Relaxed crystal structures

RbTcO4 (I41/a), relaxed in HSE06:
{"group": "I4_1/a", "origin": 2, "cell": {"a": 5.909, "c": 13.45}, "sites": [["Rb", "4a", 0, 0.25, 0.125], ["Tc", "4b", 0, 0.25, 0.625], ["O", "16f", 0.1028, 0.0375, 0.6971]]}

RbTcO4 (I41/a), relaxed in HSEsol:
{"group": "I4_1/a", "origin": 2, "cell": {"a": 5.817, "c": 13.069}, "sites": [["Rb", "4a", 0, 0.25, 0.125], ["Tc", "4b", 0, 0.25, 0.625], ["O", "16f", 0.1098, 0.0377, 0.699]]}
